Relaxed structures from a DFT study of NH3 adsorbed on Pt(111)

They can include metastable forms and reference structures, such as a clean host or a free molecule. Learned potentials proposed many of the starting structures, and made any amorphous part.

A slab (H3NPt76), relaxed in rev-vdW-DF2 with the first 38 atoms held:
80
Lattice="12.1874 0 0 -6.0937 10.5546 0 0 0 22.5" pbc="T T F"
Pt 0 0 6
Pt 4.811 0.555 6
Pt 9.622 1.111 6
Pt 2.245 1.667 6
Pt 7.056 2.222 6
Pt -0.321 2.777 6
Pt 4.49 3.333 6
Pt 9.301 3.889 6
Pt 1.924 4.444 6
Pt 6.735 5 6
Pt -0.641 5.555 6
Pt 4.169 6.111 6
Pt -3.207 6.666 6
Pt 1.604 7.222 6
Pt 6.414 7.777 6
Pt -0.962 8.333 6
Pt 3.849 8.888 6
Pt -3.528 9.444 6
Pt 1.283 9.999 6
Pt 3.207 0.37 8.283
Pt 8.018 0.926 8.283
Pt 0.641 1.481 8.283
Pt 5.452 2.037 8.283
Pt 10.263 2.592 8.283
Pt 2.886 3.148 8.283
Pt 7.697 3.703 8.283
Pt 0.321 4.259 8.283
Pt 5.132 4.814 8.283
Pt -2.245 5.37 8.283
Pt 2.566 5.925 8.283
Pt 7.377 6.481 8.283
Pt 0 7.036 8.283
Pt 4.811 7.592 8.283
Pt -2.566 8.147 8.283
Pt 2.245 8.703 8.283
Pt -5.132 9.258 8.283
Pt -0.321 9.814 8.283
Pt 4.49 10.369 8.283
Pt 1.605 0.184 10.543
Pt 6.417 0.738 10.542
Pt 11.227 1.295 10.536
Pt 3.85 1.851 10.541
Pt 8.665 2.403 10.536
Pt 1.286 2.962 10.543
Pt 6.098 3.516 10.542
Pt 3.531 4.63 10.535
Pt 8.343 5.182 10.543
Pt 5.779 6.294 10.542
Pt 3.212 7.402 10.536
Pt -4.163 7.961 10.536
Pt 0.644 8.517 10.543
Pt 5.456 9.071 10.54
Pt -1.925 9.626 10.535
Pt 2.889 10.18 10.544
Pt -1.273 4.084 10.572
Pt 0.952 5.738 10.574
Pt -1.591 6.838 10.575
Pt 0.008 0.001 12.837
Pt 4.818 0.569 12.836
Pt 9.629 1.116 12.837
Pt 2.256 1.67 12.839
Pt 7.06 2.229 12.835
Pt -0.307 2.755 12.83
Pt 4.504 3.339 12.836
Pt 9.287 3.878 12.829
Pt 1.96 4.438 12.83
Pt 6.739 5.008 12.84
Pt 4.182 6.118 12.837
Pt -3.227 6.684 12.831
Pt 1.634 7.25 12.828
Pt 6.418 7.788 12.836
Pt -0.957 8.373 12.83
Pt 3.863 8.896 12.837
Pt -3.521 9.453 12.837
Pt 1.293 10.012 12.84
Pt -0.634 5.564 12.931
N -0.632 5.561 15.051
H -0.959 4.651 15.39
H 0.321 5.732 15.389
H -1.255 6.3 15.392
